Relaxed structures: I4/mmm Ba2HfS4(001) on Fm-3m CaTe(100)

4 cells of Ba2HfS4(001) on 5 of CaTe(100), with [100] along [01-3]; the film is strained by +2.1% and +2.1% in the plane and −1.0% along its normal. The learned potential PET-MAD placed the film on the substrate, for up to three pairs of terminations. DFT then relaxed up to 6 Å on each side of the interface, with the rest of the substrate held and the rest of the film rigid, and the same atoms of each slab alone.

The interface (24 Ba, 30 Ca, 12 Hf, 48 S and 30 Te atoms), relaxed in r2SCAN+rVV10:
144
Lattice="4.497 8.994 0 -8.994 4.497 0 0 0 53.76" pbc="T T F"
Te -8.991 4.496 7.155
Te -4.494 4.496 7.155
Te 0.003 4.496 7.155
Te -4.494 8.993 7.155
Te 0.003 8.993 7.155
Ca -2.244 2.248 7.32
Ca -6.741 6.745 7.32
Ca -2.244 6.745 7.32
Ca 2.253 6.745 7.32
Ca -2.244 11.242 7.32
Te -2.246 2.25 10.412
Ca -8.987 4.5 10.36
Ca -4.49 4.5 10.36
Ca 0.007 4.5 10.36
Te -6.743 6.747 10.412
Te -2.246 6.747 10.412
Te 2.251 6.747 10.412
Ca -4.49 8.997 10.36
Ca 0.007 8.997 10.36
Te -2.246 11.244 10.412
Te 0 0 13.566
Ca -2.248 2.248 13.566
Te -4.497 4.497 13.566
Te 0 4.497 13.566
Ca -6.745 6.745 13.566
Ca -2.248 6.745 13.566
Ca 2.248 6.745 13.566
Te -4.497 8.994 13.566
Te 0 8.994 13.566
Ca -2.248 11.242 13.566
Ca 0 0 16.745
Te -2.248 2.248 16.745
Ca -4.497 4.497 16.745
Ca 0 4.497 16.745
Te -6.745 6.745 16.745
Te -2.248 6.745 16.745
Te 2.248 6.745 16.745
Ca -4.497 8.994 16.745
Ca 0 8.994 16.745
Te -2.248 11.242 16.745
Te -4.5 8.992 19.759
Ca -2.246 2.254 19.894
Ca -6.754 6.674 19.933
Ca -2.176 6.743 19.938
Ca 2.182 6.753 19.947
Ca -2.248 11.309 19.945
Te -4.45 4.513 19.958
Te 0.019 4.454 19.954
Te -0.012 9.046 19.954
Te 4.447 8.979 19.95
Ca -4.507 8.969 22.661
Te -2.242 2.264 23.069
Te -6.606 6.602 23.12
Te -2.103 6.913 23.122
Te -2.428 11.354 23.14
Ca 0.152 4.264 23.21
Ca -4.231 4.66 23.209
Te 2.137 6.594 23.151
Ca 4.253 8.86 23.201
Ca -0.144 9.27 23.199
S 0.766 3.657 26.011
S -3.568 5.298 26.014
S 3.644 8.299 26.014
S -0.731 9.951 26.015
Ba -6.731 4.657 26.382
Ba 0.036 6.815 26.382
Ba -4.391 9.215 26.364
Ba -2.222 2.326 26.503
S 2.34 5.743 28.407
S -5.6 6.912 28.395
S -2.265 7.939 28.414
S -3.295 11.309 28.441
Hf 1.126 3.511 28.502
Hf -3.38 5.678 28.496
Hf 3.451 8.006 28.515
Hf -1.042 10.171 28.509
S 0.087 1.255 28.638
S -4.511 3.428 28.637
S -1.119 4.65 28.634
S 1.201 9.037 28.635
Ba -2.211 2.338 30.715
Ba -6.707 4.587 30.715
Ba 0.038 6.835 30.715
Ba -4.459 9.084 30.715
S 1.162 3.46 31.058
S -3.335 5.709 31.058
S 3.41 7.957 31.058
S -1.087 10.206 31.058
S -2.211 2.334 33.78
S -6.708 4.582 33.78
S 0.037 6.831 33.78
S -4.46 9.079 33.78
Ba 1.161 3.46 34.122
Ba -3.336 5.709 34.122
Ba 3.409 7.957 34.122
Ba -1.088 10.206 34.122
S 0.037 1.212 36.315
Hf -2.212 2.337 36.316
S -4.46 3.461 36.315
Hf -6.709 4.586 36.316
S -1.089 4.586 36.313
S 2.286 5.709 36.315
S -5.586 6.835 36.313
Hf 0.037 6.834 36.316
S -2.211 7.958 36.315
Hf -4.46 9.083 36.316
S 1.16 9.083 36.313
S -3.337 11.332 36.313
Ba 1.162 3.462 38.508
Ba -3.335 5.711 38.508
Ba 3.411 7.959 38.508
Ba -1.086 10.208 38.508
S -2.211 2.336 38.851
S -6.708 4.584 38.851
S 0.038 6.833 38.851
S -4.459 9.081 38.851
S 1.162 3.458 41.573
S -3.336 5.707 41.573
S 3.41 7.955 41.573
S -1.087 10.204 41.573
Ba -2.212 2.336 41.915
Ba -6.709 4.585 41.915
Ba 0.036 6.833 41.915
Ba -4.461 9.082 41.915
S 0.039 1.211 44.105
S -4.458 3.459 44.105
Hf 1.162 3.462 44.148
S -1.086 4.585 44.107
Hf -3.335 5.71 44.148
S 2.288 5.708 44.105
S -5.583 6.833 44.107
S -2.209 7.956 44.105
Hf 3.41 7.959 44.148
S 1.163 9.082 44.107
Hf -1.087 10.207 44.148
S -3.334 11.33 44.107
Ba -2.205 2.34 46.194
Ba -6.702 4.589 46.194
Ba 0.043 6.837 46.194
Ba -4.454 9.086 46.194
S 1.158 3.451 46.642
S -3.339 5.699 46.642
S 3.407 7.948 46.642
S -1.09 10.197 46.642

The strained slab of I4/mmm Ba2HfS4(001) alone (24 Ba, 12 Hf and 48 S atoms), relaxed in r2SCAN+rVV10:
84
Lattice="4.497 8.994 0 -8.994 4.497 0 0 0 34.56" pbc="T T F"
S 1.106 3.323 6.948
S -3.273 5.864 6.948
S 3.468 8.115 6.948
S -1.138 10.064 6.948
Ba -2.108 2.28 7.37
Ba -6.819 4.662 7.37
Ba -0.068 6.908 7.37
Ba -4.354 9.021 7.37
S -4.46 3.47 9.391
Hf 1.162 3.471 9.448
Hf -3.336 5.715 9.448
S 2.287 5.718 9.392
Hf 3.408 7.965 9.448
Hf -1.087 10.217 9.447
S -1.086 4.593 9.473
S -5.583 6.842 9.488
S 1.162 9.091 9.491
S -3.335 11.339 9.469
S 0.038 1.221 9.571
S -2.211 7.966 9.571
Ba -2.21 2.346 11.678
Ba -6.707 4.595 11.678
Ba 0.039 6.843 11.678
Ba -4.458 9.092 11.678
S 1.163 3.468 12.021
S -3.334 5.717 12.021
S 3.411 7.965 12.021
S -1.086 10.214 12.021
S -2.21 2.342 14.743
S -6.707 4.591 14.743
S 0.038 6.839 14.743
S -4.459 9.088 14.743
Ba 1.162 3.469 15.085
Ba -3.336 5.717 15.085
Ba 3.41 7.965 15.085
Ba -1.087 10.214 15.085
S 0.038 1.22 17.279
Hf -2.211 2.345 17.279
S -4.459 3.469 17.279
Hf -6.708 4.594 17.279
S -1.088 4.594 17.276
S 2.287 5.717 17.279
S -5.585 6.843 17.276
Hf 0.037 6.842 17.279
S -2.21 7.966 17.279
Hf -4.46 9.091 17.279
S 1.16 9.091 17.276
S -3.337 11.34 17.276
Ba 1.163 3.47 19.471
Ba -3.334 5.719 19.471
Ba 3.412 7.967 19.471
Ba -1.085 10.216 19.471
S -2.21 2.344 19.814
S -6.707 4.592 19.814
S 0.038 6.841 19.814
S -4.459 9.089 19.814
S 1.162 3.466 22.536
S -3.335 5.715 22.536
S 3.411 7.963 22.536
S -1.086 10.212 22.536
Ba -2.211 2.344 22.878
Ba -6.708 4.593 22.878
Ba 0.037 6.841 22.878
Ba -4.46 9.09 22.878
S 0.04 1.219 25.068
S -4.457 3.467 25.068
Hf 1.163 3.47 25.111
S -1.085 4.593 25.07
Hf -3.334 5.718 25.111
S 2.288 5.716 25.068
S -5.582 6.841 25.07
S -2.209 7.964 25.068
Hf 3.411 7.967 25.111
S 1.164 9.09 25.07
Hf -1.086 10.215 25.111
S -3.333 11.338 25.07
Ba -2.204 2.348 27.157
Ba -6.701 4.597 27.157
Ba 0.044 6.845 27.157
Ba -4.453 9.094 27.157
S 1.159 3.459 27.605
S -3.338 5.708 27.605
S 3.408 7.956 27.605
S -1.089 10.205 27.605
